Relaxed structures from a DFT study of interstitial H in amorphous In-Ga oxide (In:Ga = 1:1)

They can include metastable forms and reference structures, such as a clean host or a free molecule. Learned potentials proposed many of the starting structures, and made any amorphous part.

A periodic cell (Ga36HIn36O108, charge +1), relaxed in r2SCAN:
181
Lattice="13.3057 0 0 0 13.3057 0 0 0 13.3057" pbc="T T T"
In 8.747 6.217 0.104
O 11.598 10.842 0.068
O 10.245 7.699 0.321
O 2.237 5.773 0.477
In 0.528 1.582 0.553
O 5.262 2.723 0.552
O 8.056 4.186 0.716
In 5.97 8.299 0.741
O 6.639 6.26 0.82
Ga 11.854 4.069 0.89
O 5.966 10.404 0.876
Ga 9.173 2.764 1.057
In 2.889 7.571 1.052
Ga 7.897 -0.001 1.345
O 12.605 5.68 1.338
Ga 2.233 10.982 1.279
Ga 3.581 2.796 1.43
O 12.075 0.572 1.487
In 12.915 9.608 1.512
O 9.469 12.444 1.457
O 1.812 9.209 1.556
O 9.314 9.623 1.847
O 0.019 3.192 1.947
O 8.021 1.706 1.978
O 10.549 3.488 2.005
In 1.182 5.008 2.049
O 0.565 11.347 2.051
O 1.266 0.714 2.335
O 4.54 7.908 2.304
O 9.205 6.269 2.393
O 3.463 11.793 2.412
O 4.08 1.326 2.451
Ga 9.916 7.988 2.501
In 7.164 5.306 2.636
O 11.803 8.214 2.635
O 6.583 12.948 2.568
O 2.858 3.905 2.679
Ga 12.822 12.682 2.656
In 6.08 1.88 2.784
In 5.478 11.156 2.838
Ga 9.742 11.168 2.753
O 5.593 3.944 3.043
Ga 2.842 0.127 3.125
O 11.466 11.383 3.343
O 1.067 6.649 3.427
O 6.266 9.324 3.641
In 13.188 2.046 3.722
O 8.264 3.873 3.747
In 10.162 4.633 3.795
Ga 12.617 7.093 3.847
Ga 4.074 4.367 4
Ga 5.094 7.761 4.067
O 8.439 11.277 4.064
O 11.984 5.419 4.208
O 6.579 6.617 4.255
O 9.327 8.451 4.293
O 12.769 0.093 4.361
O 3.764 6.145 4.419
Ga 7.816 9.556 4.56
O 6.74 1.571 4.76
O 2.489 0.334 4.882
O 11.495 2.869 4.863
O 1.046 3.245 4.933
O 5.645 11.983 4.854
In 7.485 12.969 4.866
Ga 2.11 6.683 4.978
Ga 11.567 12.026 5.17
Ga 7.645 3.068 5.275
O 4.023 3.268 5.465
O 12.12 7.925 5.457
O 10.121 13.199 5.522
O 9.108 5.642 5.62
O 1.583 8.396 5.573
O 4.488 8.376 5.741
Ga 10.477 8.69 5.742
Ga 7.303 5.991 5.81
Ga 10.602 1.62 5.884
In 12.924 4.431 5.876
O 10.607 10.494 5.912
O 2.97 11.106 5.912
In 2.412 2.097 6.104
O 6.624 4.301 6.174
Ga 2.982 9.36 6.21
O 9.041 2.555 6.32
O 1.09 5.925 6.314
O 7.826 9.727 6.373
In 4.577 12.268 6.525
In 1.437 12.515 6.48
O 12.785 11.816 6.555
O 7.738 12.873 7.003
O 0.752 1.175 7.057
In 0.166 7.788 7.075
In 9.159 11.379 7.056
O 11.614 5.5 7.223
Ga 9.864 5.968 7.233
In 4.862 3.961 7.256
O 9.732 7.838 7.297
O 3.208 0.261 7.366
O 6.891 6.89 7.397
O 3.818 5.727 7.641
O 11.208 1.896 7.665
In 4.721 7.54 7.76
Ga 7.698 8.724 7.937
O 0.227 3.897 7.989
O 2.947 8.773 8.016
O 3.082 3.039 8.095
Ga 13 2.111 8.169
O 12.263 9.159 8.236
O 1.249 11.069 8.191
Ga 12.664 11.002 8.261
In 9.412 2.793 8.366
O 5.886 9.1 8.425
O 5.525 11.934 8.376
O 10.797 11.973 8.518
H 11.039 12.913 8.512
In 2.116 4.934 8.604
O 9.083 4.911 8.604
Ga 6.888 13.291 8.625
O 5.448 1.268 8.744
O 8.928 10.107 8.757
Ga 12.337 5.392 8.917
O 0.543 6.528 8.887
O 6.001 4.202 9.043
O 7.865 1.694 9.11
In 3.387 1.199 9.207
Ga 2.144 9.908 9.245
In 10.436 8.469 9.265
In 7.254 5.825 9.415
Ga 5.292 10.495 9.452
O 8.212 7.792 9.629
Ga 6.286 2.565 9.739
O 12.98 1.355 9.831
O 11.036 6.528 9.821
O 12.087 4.103 10.233
O 3.568 10.633 10.182
O 12.907 11.599 10.193
O 7.692 12.67 10.203
O 2.847 6.557 10.285
In 9.496 11.463 10.343
O 5.756 7.023 10.425
O 9.834 2.766 10.476
O 1.041 9.047 10.476
O 2.25 13.233 10.518
O 1.792 3.925 10.649
Ga 1.182 7.236 10.56
Ga 0.413 13.18 10.664
In 10.044 4.879 10.8
O 6.269 10.026 10.931
O 4.156 2.171 10.96
Ga 6.997 8.336 10.966
O 10.721 9.651 10.975
O 10.385 13.233 11.231
In 8.532 1.097 11.312
In 11.545 1.892 11.308
Ga 0.195 4.34 11.426
O 8.017 5.348 11.43
O 6.828 2.485 11.52
Ga 4.253 6.594 11.45
Ga 3.164 11.907 11.511
O 0.149 6.161 11.637
In 12.747 10.099 11.608
Ga 3.181 3.518 11.791
O 4.522 4.815 11.985
O 4.811 12.549 11.987
O 12.977 0.433 12.286
O 8.678 11.153 12.263
In 5.339 1.178 12.446
In 6.613 11.419 12.435
O 12.723 3.195 12.685
In 6.417 4.304 12.74
O 7.725 8.266 12.658
O 10.661 5.13 12.803
O 4.296 7.856 12.776
O 2.033 11.411 12.816
O 7.186 0.147 12.949
O 9.879 1.708 13.011
In 12.051 6.834 13.044
O 13.079 8.605 12.992
In 9.684 9.591 13.029
O 2.429 2.614 13.289
In 10.975 12.904 13.303

A periodic cell (Ga36HIn36O108, charge +1), relaxed in HSE06:
181
Lattice="13.3057 0 0 0 13.3057 0 0 0 13.3057" pbc="T T T"
O 2.409 2.628 0.014
O 11.592 10.838 0.049
In 10.98 12.893 0.004
In 8.733 6.216 0.096
O 10.227 7.698 0.31
O 5.249 2.693 0.531
O 2.233 5.814 0.491
In 0.523 1.581 0.562
O 8.043 4.191 0.696
In 5.969 8.289 0.733
O 6.649 6.266 0.838
Ga 11.853 4.061 0.887
O 5.966 10.389 0.891
Ga 9.159 2.771 1.041
In 2.903 7.592 1.059
Ga 7.889 0.007 1.33
O 12.607 5.668 1.313
Ga 2.227 11.001 1.291
Ga 3.585 2.786 1.438
O 9.458 12.446 1.445
O 12.082 0.553 1.471
O 1.812 9.222 1.528
In 12.926 9.597 1.491
O 9.333 9.635 1.846
O 7.996 1.716 1.948
O 0.017 3.192 1.951
O 10.53 3.505 1.984
In 1.183 5.015 2.027
O 0.545 11.335 2.05
O 1.266 0.711 2.334
O 4.549 7.921 2.306
O 9.201 6.281 2.394
O 3.456 11.798 2.436
O 4.077 1.341 2.49
Ga 9.915 7.997 2.499
In 7.151 5.309 2.637
O 11.805 8.217 2.621
O 6.578 12.949 2.551
O 2.857 3.92 2.665
Ga 12.814 12.679 2.662
In 6.08 1.874 2.792
In 5.477 11.17 2.842
Ga 9.737 11.184 2.754
O 5.586 3.937 3.039
Ga 2.835 0.135 3.145
O 1.048 6.652 3.408
O 11.448 11.411 3.36
In 13.2 2.05 3.726
O 8.263 3.897 3.746
O 6.253 9.354 3.675
In 10.152 4.655 3.77
Ga 12.606 7.097 3.845
Ga 4.066 4.371 3.993
Ga 5.096 7.773 4.067
O 8.434 11.293 4.066
O 11.959 5.433 4.207
O 12.759 0.114 4.349
O 6.566 6.615 4.255
O 9.326 8.474 4.289
O 3.744 6.147 4.415
Ga 7.817 9.572 4.567
O 6.786 1.574 4.742
O 11.505 2.876 4.842
O 2.454 0.346 4.894
O 5.636 12.02 4.854
In 7.481 12.967 4.882
O 1.031 3.221 4.968
Ga 2.089 6.694 4.954
Ga 11.57 12.048 5.182
Ga 7.66 3.081 5.274
O 12.109 7.934 5.448
O 4.002 3.293 5.474
O 10.139 13.22 5.54
O 9.096 5.648 5.628
O 1.582 8.403 5.58
O 4.472 8.374 5.737
Ga 10.471 8.7 5.742
Ga 7.297 5.99 5.808
Ga 10.613 1.643 5.873
In 12.913 4.433 5.864
O 10.609 10.504 5.925
O 2.981 11.111 5.937
In 2.42 2.096 6.12
O 6.609 4.301 6.156
Ga 2.974 9.364 6.218
O 9.057 2.576 6.317
O 1.034 5.952 6.262
O 7.838 9.717 6.383
In 4.595 12.245 6.543
In 1.458 12.523 6.509
O 12.804 11.829 6.554
O 7.75 12.847 7.001
O 0.809 1.171 7.13
In 0.155 7.785 7.056
In 9.167 11.364 7.075
In 4.85 4 7.245
O 11.598 5.448 7.223
Ga 9.863 5.961 7.237
O 9.747 7.831 7.294
O 3.257 0.267 7.364
O 6.875 6.885 7.394
O 11.236 1.941 7.643
O 3.801 5.736 7.674
In 4.715 7.544 7.734
Ga 7.69 8.718 7.946
O 0.259 3.906 7.997
O 2.967 8.788 8.021
O 3.116 3.041 8.114
Ga 13.016 2.126 8.183
O 12.271 9.153 8.225
O 1.252 11.056 8.187
Ga 12.672 10.996 8.251
In 9.444 2.802 8.358
O 5.881 9.078 8.441
O 5.559 11.9 8.366
O 10.811 11.955 8.531
H 11.049 12.891 8.529
O 9.074 4.905 8.605
Ga 6.911 13.271 8.627
In 2.133 4.91 8.666
O 5.473 1.215 8.831
O 8.936 10.097 8.762
Ga 12.348 5.39 8.903
O 0.554 6.523 8.873
O 6.017 4.192 9.018
O 7.897 1.698 9.068
In 3.406 1.196 9.21
In 10.44 8.463 9.252
Ga 2.145 9.905 9.251
In 7.251 5.822 9.419
Ga 5.286 10.48 9.457
O 8.198 7.787 9.624
Ga 6.347 2.563 9.698
O 12.953 1.348 9.833
O 11.024 6.521 9.785
O 12.085 4.114 10.223
O 3.565 10.642 10.18
O 12.931 11.593 10.197
O 7.752 12.684 10.182
O 2.834 6.537 10.315
O 5.76 7.001 10.446
In 9.502 11.448 10.354
O 9.851 2.756 10.47
O 1.042 9.039 10.475
O 2.251 13.225 10.498
Ga 1.172 7.229 10.554
O 1.783 3.931 10.68
Ga 0.416 13.186 10.664
In 10.047 4.877 10.789
O 6.26 10.021 10.937
O 4.108 2.139 10.994
Ga 6.988 8.329 10.966
O 10.72 9.64 10.96
In 8.547 1.089 11.307
In 11.543 1.878 11.32
O 10.389 13.213 11.261
Ga 0.174 4.347 11.428
O 8.019 5.334 11.42
O 6.833 2.472 11.493
Ga 4.253 6.576 11.463
Ga 3.171 11.919 11.511
O 0.125 6.167 11.629
In 12.728 10.089 11.588
Ga 3.172 3.499 11.815
O 4.523 4.796 11.998
O 4.824 12.539 11.987
O 8.654 11.105 12.244
O 12.992 0.452 12.284
In 5.354 1.167 12.412
In 6.602 11.395 12.457
O 12.705 3.197 12.683
In 6.416 4.277 12.726
O 7.707 8.252 12.657
O 10.647 5.146 12.783
O 4.302 7.842 12.784
O 2.067 11.445 12.837
O 7.19 0.127 12.929
O 9.865 1.712 13.002
In 12.034 6.831 13.045
O 13.043 8.607 12.977
In 9.69 9.591 13.035

A periodic cell (Ga36HIn36O108, charge -1), relaxed in r2SCAN:
181
Lattice="13.3057 0 0 0 13.3057 0 0 0 13.3057" pbc="T T T"
In 10.99 12.956 0.01
In 8.747 6.226 0.1
O 11.592 10.869 0.102
O 10.249 7.714 0.344
In 0.591 1.594 0.531
H 2.077 6.378 0.597
O 5.335 2.637 0.676
In 6.019 8.352 0.745
O 8.038 4.206 0.776
Ga 11.854 4.062 0.861
O 6.674 6.327 0.875
O 6.024 10.444 0.882
Ga 9.169 2.782 1.108
O 12.653 5.686 1.24
In 2.918 7.748 1.186
Ga 7.881 0.051 1.316
Ga 2.235 11.081 1.314
Ga 3.587 2.661 1.43
O 9.441 12.46 1.421
O 12.07 0.645 1.493
In 12.888 9.691 1.563
O 1.813 9.335 1.705
In 1.249 5.007 1.755
O 9.312 9.634 1.845
O 0.058 3.216 1.924
O 10.564 3.532 2.014
O 0.543 11.452 2.022
O 8.078 1.702 2.074
O 1.248 0.75 2.4
O 2.998 4.095 2.412
O 9.235 6.284 2.421
O 4.589 7.986 2.352
O 3.489 11.861 2.439
O 6.459 13.028 2.409
Ga 9.924 8.01 2.512
O 11.813 8.231 2.633
In 7.197 5.334 2.665
Ga 9.718 11.2 2.723
Ga 12.798 12.76 2.672
O 4.031 1.462 2.752
In 6.097 1.868 2.825
In 5.548 11.224 2.872
O 5.671 3.955 3.122
Ga 2.818 0.15 3.191
O 1.102 6.623 3.306
O 11.448 11.412 3.315
In 13.145 2.106 3.688
O 6.27 9.383 3.715
O 8.303 3.904 3.772
In 10.188 4.671 3.812
Ga 12.668 7.092 3.803
Ga 4.08 4.382 3.924
O 8.372 11.327 3.985
Ga 5.14 7.799 4.115
O 12.014 5.442 4.199
O 6.618 6.655 4.286
O 9.321 8.476 4.302
O 12.676 0.174 4.366
O 3.783 6.16 4.38
Ga 7.842 9.617 4.61
O 6.788 1.559 4.796
O 11.468 2.93 4.849
O 2.468 0.282 4.95
O 1.046 3.233 4.921
Ga 2.103 6.674 4.887
O 5.758 12.093 4.897
In 7.673 13.019 5.043
Ga 11.509 12.06 5.153
Ga 7.645 3.093 5.27
O 3.972 3.313 5.41
O 12.143 7.952 5.408
O 10.049 13.279 5.406
O 1.602 8.391 5.503
O 9.138 5.651 5.668
Ga 10.502 8.702 5.735
Ga 7.336 6.011 5.84
O 4.505 8.364 5.787
O 10.514 10.526 5.838
Ga 10.59 1.668 5.872
In 12.927 4.432 5.882
O 3.002 11.091 5.964
In 2.4 2.083 6.094
O 6.625 4.324 6.169
O 1.072 5.942 6.22
Ga 2.98 9.338 6.202
O 9.007 2.546 6.34
O 7.815 9.748 6.426
O 12.764 11.767 6.474
In 4.598 12.294 6.53
In 1.419 12.488 6.533
In 0.174 7.76 7.044
O 0.749 1.16 7.064
O 7.871 12.875 7.14
In 4.85 3.987 7.203
In 9.228 11.306 7.25
O 11.667 5.549 7.257
Ga 9.906 5.98 7.286
O 9.747 7.855 7.294
O 3.204 0.226 7.417
O 6.869 6.886 7.418
O 11.215 2.022 7.616
O 3.778 5.715 7.66
In 4.676 7.522 7.804
O 3.119 3.002 8.022
O 0.235 3.879 7.962
Ga 7.67 8.693 7.968
O 2.876 8.762 8.012
Ga 12.991 2.096 8.169
O 12.277 9.119 8.194
Ga 12.531 11.03 8.248
O 1.149 11.1 8.205
In 9.379 2.768 8.384
O 5.595 11.887 8.354
O 5.851 9.051 8.488
O 9.086 4.899 8.613
O 10.821 11.766 8.58
In 2.13 4.847 8.661
Ga 6.909 13.279 8.7
O 5.43 1.198 8.826
O 0.606 6.503 8.858
O 8.827 10.01 8.881
O 5.972 4.19 9.025
Ga 12.395 5.366 8.969
In 3.359 1.231 9.236
O 7.814 1.728 9.18
Ga 2.087 9.942 9.221
In 10.455 8.483 9.269
In 7.252 5.777 9.458
Ga 5.281 10.493 9.465
O 8.198 7.712 9.647
O 12.998 1.339 9.822
Ga 6.174 2.568 9.804
O 11.037 6.523 9.797
O 3.537 10.66 10.136
O 7.741 12.656 10.247
O 12.181 4.144 10.34
In 9.638 11.505 10.338
O 12.941 11.577 10.274
O 2.879 6.535 10.364
O 9.855 2.777 10.469
O 1.789 3.796 10.494
O 5.766 6.986 10.501
Ga 1.213 7.245 10.518
O 1.056 9.051 10.481
O 2.253 13.248 10.535
Ga 0.409 13.171 10.681
In 10.092 4.873 10.805
O 4.178 2.297 10.936
Ga 7.005 8.336 10.958
O 10.782 9.584 11.026
O 6.216 10.006 10.971
In 8.519 1.129 11.338
In 11.58 1.915 11.275
O 10.41 13.296 11.275
O 8.03 5.305 11.461
Ga 4.277 6.575 11.535
Ga 3.167 11.913 11.502
O 6.789 2.501 11.563
Ga 0.377 4.363 11.618
O 0.139 6.235 11.597
In 12.791 10.095 11.662
Ga 3.04 3.528 11.909
O 4.825 12.551 11.933
O 4.493 4.816 12.159
O 8.725 11.155 12.22
O 13.007 0.418 12.309
In 6.666 11.464 12.394
In 5.226 1.193 12.463
O 7.751 8.277 12.645
O 12.618 3.118 12.7
In 6.411 4.263 12.787
O 10.639 5.169 12.815
O 2.08 11.368 12.825
O 7.167 0.186 12.924
O 4.295 7.86 12.856
O 9.806 1.734 13.042
O 1.705 4.362 13.008
In 12.038 6.883 12.991
In 9.701 9.602 13.024
O 13.124 8.636 13.081
O 2.719 1.966 13.266

A periodic cell (Ga36HIn36O108, charge -1), relaxed in HSE06:
181
Lattice="13.3057 0 0 0 13.3057 0 0 0 13.3057" pbc="T T T"
In 11.002 12.935 0.015
In 8.729 6.23 0.093
O 11.591 10.86 0.088
O 10.232 7.712 0.332
In 0.575 1.583 0.549
O 5.315 2.602 0.641
H 2.103 6.381 0.622
In 6.019 8.349 0.746
O 8.01 4.215 0.753
Ga 11.857 4.054 0.862
O 6.702 6.362 0.915
O 6.026 10.432 0.898
Ga 9.152 2.798 1.083
O 12.658 5.673 1.224
In 2.935 7.756 1.194
Ga 7.879 0.061 1.295
Ga 2.23 11.09 1.334
Ga 3.588 2.643 1.433
O 9.434 12.463 1.408
O 12.077 0.616 1.482
In 12.9 9.675 1.537
In 1.252 5 1.74
O 1.812 9.334 1.666
O 9.332 9.644 1.841
O 0.05 3.208 1.933
O 8.051 1.718 2.034
O 10.542 3.549 1.991
O 0.53 11.427 2.044
O 1.238 0.734 2.414
O 2.984 4.075 2.416
O 9.241 6.293 2.429
O 4.592 8.007 2.36
O 6.456 13.027 2.381
Ga 9.925 8.017 2.51
O 3.48 11.854 2.475
O 11.818 8.233 2.619
In 7.185 5.337 2.668
Ga 9.715 11.213 2.721
Ga 12.796 12.752 2.686
O 4.034 1.45 2.755
In 6.094 1.855 2.826
In 5.549 11.24 2.881
O 5.661 3.944 3.101
Ga 2.811 0.152 3.213
O 1.084 6.617 3.3
O 11.429 11.438 3.334
In 13.162 2.106 3.7
O 6.261 9.411 3.744
O 8.301 3.927 3.77
In 10.181 4.686 3.788
Ga 12.658 7.093 3.801
Ga 4.075 4.381 3.915
O 8.376 11.339 3.99
Ga 5.144 7.813 4.114
O 11.989 5.455 4.209
O 6.604 6.652 4.288
O 9.323 8.499 4.297
O 12.661 0.193 4.363
O 3.764 6.156 4.372
Ga 7.844 9.633 4.616
O 6.836 1.558 4.772
O 11.473 2.938 4.826
Ga 2.088 6.681 4.872
O 5.765 12.126 4.901
O 2.443 0.298 4.965
O 1.028 3.21 4.963
In 7.688 13.02 5.061
Ga 11.505 12.078 5.165
Ga 7.658 3.103 5.268
O 3.955 3.334 5.417
O 12.137 7.962 5.399
O 10.051 13.299 5.408
O 1.602 8.393 5.515
O 9.123 5.654 5.679
Ga 10.498 8.709 5.734
Ga 7.328 6.01 5.84
O 4.486 8.363 5.779
Ga 10.597 1.687 5.853
In 12.917 4.436 5.878
O 10.522 10.533 5.857
O 3.011 11.102 5.984
In 2.411 2.085 6.116
O 6.608 4.322 6.148
O 1.035 5.96 6.189
Ga 2.971 9.348 6.207
O 9.023 2.568 6.336
O 7.829 9.731 6.433
O 12.772 11.797 6.48
In 4.616 12.28 6.54
In 1.437 12.5 6.562
In 0.162 7.758 7.027
O 0.807 1.155 7.138
O 7.883 12.838 7.138
In 4.838 4.025 7.191
O 11.653 5.508 7.259
Ga 9.903 5.975 7.291
O 9.765 7.848 7.29
In 9.237 11.282 7.27
O 3.258 0.24 7.419
O 6.851 6.884 7.412
O 11.24 2.038 7.591
O 3.769 5.727 7.693
In 4.67 7.532 7.779
O 3.151 3.007 8.036
O 0.252 3.884 7.962
Ga 7.659 8.688 7.977
O 2.898 8.785 8.015
Ga 13.004 2.106 8.182
O 12.285 9.114 8.185
Ga 12.536 11.025 8.234
O 1.148 11.089 8.197
O 5.616 11.864 8.348
In 9.423 2.779 8.373
O 5.843 9.039 8.499
O 9.078 4.892 8.614
O 10.825 11.736 8.596
In 2.132 4.833 8.689
Ga 6.933 13.252 8.699
O 0.609 6.502 8.848
O 5.459 1.147 8.926
O 8.835 9.991 8.884
O 5.993 4.181 8.998
Ga 12.396 5.372 8.964
O 7.856 1.725 9.121
In 3.383 1.236 9.247
Ga 2.086 9.945 9.226
In 10.461 8.48 9.256
In 7.248 5.779 9.462
Ga 5.271 10.485 9.47
O 8.176 7.706 9.639
Ga 6.268 2.565 9.744
O 12.969 1.337 9.829
O 11.015 6.517 9.766
O 3.532 10.671 10.14
O 7.804 12.67 10.223
O 12.175 4.157 10.335
In 9.646 11.491 10.348
O 12.968 11.575 10.284
O 2.865 6.53 10.395
O 9.872 2.768 10.46
O 1.776 3.806 10.505
O 5.766 6.971 10.516
Ga 1.203 7.241 10.515
O 1.054 9.046 10.475
O 2.254 13.245 10.52
Ga 0.411 13.181 10.684
In 10.094 4.87 10.801
O 4.12 2.274 10.983
Ga 6.993 8.332 10.957
O 10.779 9.574 11.013
O 6.212 10.008 10.971
In 8.543 1.113 11.331
In 11.579 1.91 11.294
O 10.418 13.276 11.305
O 6.802 2.485 11.523
O 8.027 5.292 11.451
Ga 4.275 6.563 11.546
Ga 3.17 11.928 11.507
Ga 0.364 4.381 11.619
O 0.101 6.248 11.579
In 12.772 10.082 11.638
Ga 3.016 3.522 11.929
O 4.836 12.54 11.943
O 4.5 4.804 12.167
O 8.702 11.112 12.202
O 13.01 0.435 12.308
In 5.256 1.183 12.414
In 6.656 11.436 12.421
O 7.734 8.27 12.639
O 12.613 3.128 12.7
In 6.407 4.226 12.756
O 10.621 5.184 12.801
O 7.18 0.166 12.895
O 4.304 7.844 12.871
O 2.112 11.41 12.855
O 9.796 1.749 13.027
O 1.698 4.413 12.995
In 12.024 6.876 13
In 9.705 9.599 13.025
O 13.092 8.634 13.06
O 2.646 2 13.304

A periodic cell (Ga36HIn36O108, charge -1), relaxed in r2SCAN:
181
Lattice="13.3057 0 0 0 13.3057 0 0 0 13.3057" pbc="T T T"
O 2.405 2.645 0.048
In 10.978 12.902 0.015
In 8.756 6.195 0.102
O 11.58 10.836 0.131
O 2.215 5.829 0.419
O 10.25 7.684 0.359
O 5.268 2.656 0.55
In 0.514 1.609 0.567
O 8.041 4.151 0.73
In 5.986 8.286 0.741
O 6.661 6.242 0.814
Ga 11.815 4.085 0.861
O 5.978 10.395 0.861
Ga 9.16 2.735 1.094
In 2.869 7.607 1.064
Ga 2.238 11.02 1.248
O 12.587 5.678 1.312
Ga 7.866 13.266 1.354
O 12.061 0.588 1.498
Ga 3.612 2.806 1.451
O 9.449 12.421 1.454
O 1.833 9.258 1.605
In 12.903 9.649 1.585
O 0 3.214 1.941
O 9.335 9.595 1.868
O 8.019 1.66 2.007
O 10.54 3.5 2.003
In 1.177 5.011 1.972
O 0.586 11.396 2.062
O 4.574 7.818 2.284
O 3.5 11.929 2.254
O 1.247 0.761 2.372
O 9.227 6.237 2.401
Ga 9.945 7.957 2.52
O 4.048 1.407 2.581
O 2.879 3.975 2.645
In 7.197 5.252 2.62
O 6.536 12.921 2.561
O 11.83 8.213 2.685
Ga 12.819 12.715 2.677
In 6.083 1.824 2.822
Ga 9.748 11.153 2.753
In 5.46 11.113 2.85
O 5.609 3.903 3.041
Ga 2.822 0.143 3.134
O 1.099 6.638 3.346
O 11.481 11.379 3.328
O 6.363 9.273 3.58
In 13.157 2.086 3.721
H 3.552 10.033 3.691
O 8.29 3.832 3.751
In 10.192 4.618 3.837
Ga 12.688 7.124 3.906
Ga 4.091 4.345 3.993
Ga 5.193 7.723 4.02
O 8.425 11.251 4.038
O 12.006 5.462 4.238
O 6.641 6.567 4.231
O 9.395 8.411 4.326
O 12.719 0.144 4.365
O 3.831 6.116 4.453
Ga 7.876 9.518 4.581
O 6.763 1.522 4.791
O 11.466 2.903 4.812
O 2.501 0.204 4.914
Ga 2.156 6.706 4.885
O 5.649 11.949 4.884
In 7.532 12.919 4.938
O 1.053 3.212 4.967
Ga 3.143 9.633 5.141
Ga 11.543 12.027 5.172
Ga 7.65 3.044 5.28
O 1.744 8.467 5.33
O 10.098 13.228 5.446
O 4.013 3.247 5.461
O 12.281 7.989 5.512
O 9.122 5.599 5.633
O 4.538 8.444 5.624
Ga 10.613 1.63 5.849
Ga 7.326 5.978 5.819
Ga 10.595 8.672 5.757
In 12.985 4.484 5.894
O 10.545 10.49 5.851
In 2.435 2.031 6.109
O 6.612 4.287 6.154
O 1.102 6.043 6.239
O 9.042 2.531 6.321
O 7.772 9.688 6.393
O 2.985 10.958 6.362
O 12.813 11.703 6.469
In 4.609 12.214 6.59
In 1.447 12.46 6.598
O 7.77 12.802 7.047
O 0.793 1.135 7.094
In 0.488 8.001 7.093
In 4.835 4.031 7.226
O 11.544 5.285 7.238
In 9.192 11.287 7.18
Ga 9.861 5.946 7.258
O 9.829 7.809 7.273
O 3.276 0.286 7.378
O 6.911 6.872 7.379
O 11.272 1.993 7.589
In 4.279 7.732 7.583
O 3.775 5.763 7.657
Ga 7.55 8.671 7.944
O 0.313 3.889 7.971
O 3.129 3.041 8.117
O 2.378 8.544 8.095
Ga 13.032 2.115 8.167
O 12.329 9.179 8.237
Ga 12.485 11.083 8.282
In 9.476 2.781 8.354
O 5.681 8.986 8.425
O 1.083 11.319 8.42
O 5.592 11.853 8.406
O 10.761 11.79 8.544
O 9.037 4.883 8.614
In 2.133 4.911 8.686
Ga 6.93 13.226 8.672
O 8.78 10.002 8.824
O 5.475 1.154 8.908
Ga 12.335 5.417 8.887
O 0.553 6.487 8.878
O 5.965 4.168 9.03
O 7.906 1.677 9.059
In 3.392 1.205 9.24
In 10.451 8.498 9.218
Ga 1.98 9.954 9.202
In 7.181 5.822 9.383
Ga 5.238 10.428 9.464
O 8.151 7.729 9.622
Ga 6.363 2.543 9.688
O 13.026 1.378 9.84
O 11.001 6.526 9.756
O 3.491 10.6 10.099
O 12.081 4.115 10.197
O 7.756 12.657 10.239
O 2.835 6.515 10.339
In 9.624 11.463 10.319
O 12.77 11.633 10.37
O 9.847 2.75 10.477
Ga 1.18 7.261 10.51
O 1.002 9.067 10.548
O 2.244 13.23 10.53
O 5.784 6.943 10.58
O 1.768 3.914 10.69
Ga 0.401 13.159 10.67
In 10.023 4.884 10.757
O 6.225 9.963 10.934
O 4.08 2.148 11.025
Ga 7.006 8.29 10.994
O 10.734 9.56 11.016
In 8.555 1.084 11.329
In 11.566 1.879 11.293
O 10.408 13.255 11.281
Ga 0.158 4.376 11.412
O 8.01 5.311 11.435
O 6.827 2.461 11.493
Ga 4.23 6.577 11.514
Ga 3.152 11.871 11.464
O 0.117 6.198 11.606
In 12.748 10.077 11.676
Ga 3.149 3.514 11.842
O 4.818 12.497 11.921
O 4.499 4.792 12.053
O 8.711 11.132 12.224
O 12.999 0.472 12.306
In 5.335 1.139 12.4
In 6.645 11.394 12.391
O 12.703 3.221 12.675
In 6.426 4.278 12.716
O 7.752 8.267 12.679
O 10.649 5.142 12.769
O 4.278 7.882 12.8
O 2.026 11.374 12.775
O 7.174 0.122 12.951
O 9.861 1.712 13.035
In 12.054 6.859 13.039
In 9.683 9.574 13.04
O 13.097 8.615 13.093
